Relaxed surfaces of Nb5Sb4 (I4/m)

Miller indices refer to the conventional cell with roughly a = 10.3 Å, c = 3.6 Å. A slab's termination, or an adsorbate's site, needn't be the most stable one. Unless it was free, the lattice is the bulk crystal's, which may come from another functional.

A (110) slab (10 Nb and 8 Sb atoms), relaxed in RPBE:
18
Lattice="3.6005 0 0 1.8002 7.4103 0 0 0 27.3287" pbc="T T F"
Sb 1.8 5.613 7.362
Nb 1.8 0.35 7.926
Sb 3.6 2.532 8.09
Nb 3.6 4.93 9.531
Nb 1.8 7.329 9.97
Nb 1.8 2.321 10.359
Sb 1.8 4.789 11.751
Nb 3.6 6.903 12.293
Sb 3.6 1.719 12.481
Sb 3.6 5.691 14.848
Nb 3.6 0.507 15.036
Sb 1.8 2.622 15.578
Nb 1.8 5.089 16.97
Nb 1.8 0.081 17.359
Nb 3.6 2.48 17.798
Sb 3.6 4.879 19.238
Nb 1.8 7.06 19.403
Sb 1.8 1.798 19.967

A (110) slab with H added as an adsorbate (1 H, 20 Nb and 16 Sb atoms), relaxed in RPBE with the first 18 atoms held:
37
Lattice="7.2009 0 0 1.8002 7.4103 0 0 0 27.3287" pbc="T T F"
Sb 1.8 5.613 6.112
Sb 5.401 5.613 6.112
Nb 1.8 0.35 6.676
Nb 5.401 0.35 6.676
Sb 3.6 2.532 6.84
Sb 7.201 2.532 6.84
Nb 3.6 4.93 8.281
Nb 7.201 4.93 8.281
Nb 1.8 7.329 8.72
Nb 5.401 7.329 8.72
Nb 1.8 2.321 9.109
Nb 5.401 2.321 9.109
Sb 1.8 4.789 10.501
Sb 5.401 4.789 10.501
Nb 3.6 6.903 11.043
Nb 7.201 6.903 11.043
Sb 3.6 1.719 11.231
Sb 7.201 1.719 11.231
Sb 3.602 5.685 13.599
Sb 7.202 5.674 13.573
Nb 3.607 0.488 13.783
Nb 7.198 0.491 13.781
Sb 1.796 2.598 14.332
Sb 5.407 2.606 14.305
Nb 1.769 5.087 15.696
Nb 5.431 5.071 15.7
Nb 5.409 0.038 16.113
Nb 1.792 0.059 16.134
Nb 3.632 2.369 16.521
Nb 7.173 2.468 16.545
Sb 3.613 4.77 17.892
Sb 7.191 4.926 17.988
Nb 1.942 7.011 18.265
Nb 5.26 7.035 18.259
Sb 5.416 1.679 18.703
Sb 1.792 1.995 18.699
H 3.6 7.038 19.328

A (110) slab with H added as an adsorbate (1 H, 20 Nb and 16 Sb atoms), relaxed in RPBE with the first 18 atoms held:
37
Lattice="7.2009 0 0 1.8002 7.4103 0 0 0 27.3287" pbc="T T F"
Sb 1.8 5.613 6.112
Sb 5.401 5.613 6.112
Nb 1.8 0.35 6.676
Nb 5.401 0.35 6.676
Sb 3.6 2.532 6.84
Sb 7.201 2.532 6.84
Nb 3.6 4.93 8.281
Nb 7.201 4.93 8.281
Nb 1.8 7.329 8.72
Nb 5.401 7.329 8.72
Nb 1.8 2.321 9.109
Nb 5.401 2.321 9.109
Sb 1.8 4.789 10.501
Sb 5.401 4.789 10.501
Nb 3.6 6.903 11.043
Nb 7.201 6.903 11.043
Sb 3.6 1.719 11.231
Sb 7.201 1.719 11.231
Sb 3.595 5.696 13.59
Sb 7.21 5.696 13.591
Nb 3.603 0.507 13.79
Nb 7.204 0.521 13.83
Sb 1.814 2.637 14.32
Sb 5.39 2.638 14.318
Nb 1.799 5.101 15.734
Nb 5.402 5.118 15.701
Nb 1.804 0.079 16.093
Nb 5.399 0.082 16.094
Nb 7.205 2.504 16.521
Nb 3.601 2.468 16.56
Sb 3.619 4.892 17.983
Sb 7.185 4.894 17.988
Nb 5.402 7.058 18.147
Nb 1.799 7.012 18.343
Sb 1.782 1.784 18.685
Sb 5.421 1.788 18.686
H 1.812 6.134 19.93

A (110) slab with H added as an adsorbate (1 H, 20 Nb and 16 Sb atoms), relaxed in RPBE with the first 18 atoms held:
37
Lattice="7.2009 0 0 1.8002 7.4103 0 0 0 27.3287" pbc="T T F"
Sb 1.8 5.613 6.112
Sb 5.401 5.613 6.112
Nb 1.8 0.35 6.676
Nb 5.401 0.35 6.676
Sb 3.6 2.532 6.84
Sb 7.201 2.532 6.84
Nb 3.6 4.93 8.281
Nb 7.201 4.93 8.281
Nb 1.8 7.329 8.72
Nb 5.401 7.329 8.72
Nb 1.8 2.321 9.109
Nb 5.401 2.321 9.109
Sb 1.8 4.789 10.501
Sb 5.401 4.789 10.501
Nb 3.6 6.903 11.043
Nb 7.201 6.903 11.043
Sb 3.6 1.719 11.231
Sb 7.201 1.719 11.231
Sb 3.597 5.685 13.59
Sb 7.2 5.671 13.586
Nb 3.61 0.49 13.783
Nb 7.188 0.496 13.778
Sb 1.801 2.6 14.246
Sb 5.396 2.609 14.362
Nb 1.798 5.059 15.704
Nb 5.398 5.094 15.709
Nb 1.787 0.074 16.11
Nb 5.41 0.067 16.106
Nb 3.543 2.509 16.566
Nb 7.255 2.502 16.559
H 1.798 3.442 16.82
Sb 3.623 4.933 18.015
Sb 7.173 4.918 18.014
Nb 1.781 7.081 18.176
Nb 5.413 7.099 18.158
Sb 5.403 1.828 18.69
Sb 1.792 1.779 18.799

A (110) slab with OH added as an adsorbate (1 H, 20 Nb, 1 O and 16 Sb atoms), relaxed in RPBE with the first 18 atoms held:
38
Lattice="7.2009 0 0 1.8002 7.4103 0 0 0 27.3287" pbc="T T F"
Sb 1.8 5.613 6.112
Sb 5.401 5.613 6.112
Nb 1.8 0.35 6.676
Nb 5.401 0.35 6.676
Sb 3.6 2.532 6.84
Sb 7.201 2.532 6.84
Nb 3.6 4.93 8.281
Nb 7.201 4.93 8.281
Nb 1.8 7.329 8.72
Nb 5.401 7.329 8.72
Nb 1.8 2.321 9.109
Nb 5.401 2.321 9.109
Sb 1.8 4.789 10.501
Sb 5.401 4.789 10.501
Nb 3.6 6.903 11.043
Nb 7.201 6.903 11.043
Sb 3.6 1.719 11.231
Sb 7.201 1.719 11.231
Sb 3.601 5.695 13.584
Sb 7.199 5.696 13.589
Nb 3.601 0.509 13.791
Nb 7.203 0.509 13.825
Sb 1.798 2.632 14.314
Sb 5.399 2.628 14.32
Nb 1.8 5.097 15.707
Nb 5.398 5.109 15.697
Nb 1.794 0.068 16.1
Nb 5.412 0.069 16.116
Nb 3.596 2.439 16.522
Nb 7.208 2.452 16.549
Sb 3.613 4.879 17.955
Sb 7.186 4.895 17.952
Nb 5.39 7.058 18.153
Nb 1.803 6.998 18.532
Sb 1.805 1.798 18.689
Sb 5.392 1.798 18.686
O 1.767 6.643 20.442
H 8.254 6.41 21.054

A (110) slab (20 Nb and 16 Sb atoms), relaxed in RPBE with the first 18 atoms held:
36
Lattice="7.2009 0 0 1.8002 7.4103 0 0 0 27.3287" pbc="T T F"
Sb 1.8 5.613 6.112
Sb 5.401 5.613 6.112
Nb 1.8 0.35 6.676
Nb 5.401 0.35 6.676
Sb 3.6 2.532 6.84
Sb 7.201 2.532 6.84
Nb 3.6 4.93 8.281
Nb 7.201 4.93 8.281
Nb 1.8 7.329 8.72
Nb 5.401 7.329 8.72
Nb 1.8 2.321 9.109
Nb 5.401 2.321 9.109
Sb 1.8 4.789 10.501
Sb 5.401 4.789 10.501
Nb 3.6 6.903 11.043
Nb 7.201 6.903 11.043
Sb 3.6 1.719 11.231
Sb 7.201 1.719 11.231
Sb 3.602 5.686 13.592
Sb 7.203 5.685 13.592
Nb 3.604 0.502 13.783
Nb 7.204 0.502 13.785
Sb 1.802 2.617 14.32
Sb 5.402 2.618 14.321
Nb 1.801 5.083 15.714
Nb 5.402 5.083 15.714
Nb 1.801 0.078 16.102
Nb 5.404 0.078 16.102
Nb 3.603 2.476 16.543
Nb 7.204 2.477 16.54
Sb 3.603 4.875 17.982
Sb 7.203 4.876 17.983
Nb 1.801 7.056 18.147
Nb 5.401 7.058 18.145
Sb 1.801 1.793 18.711
Sb 5.404 1.792 18.71
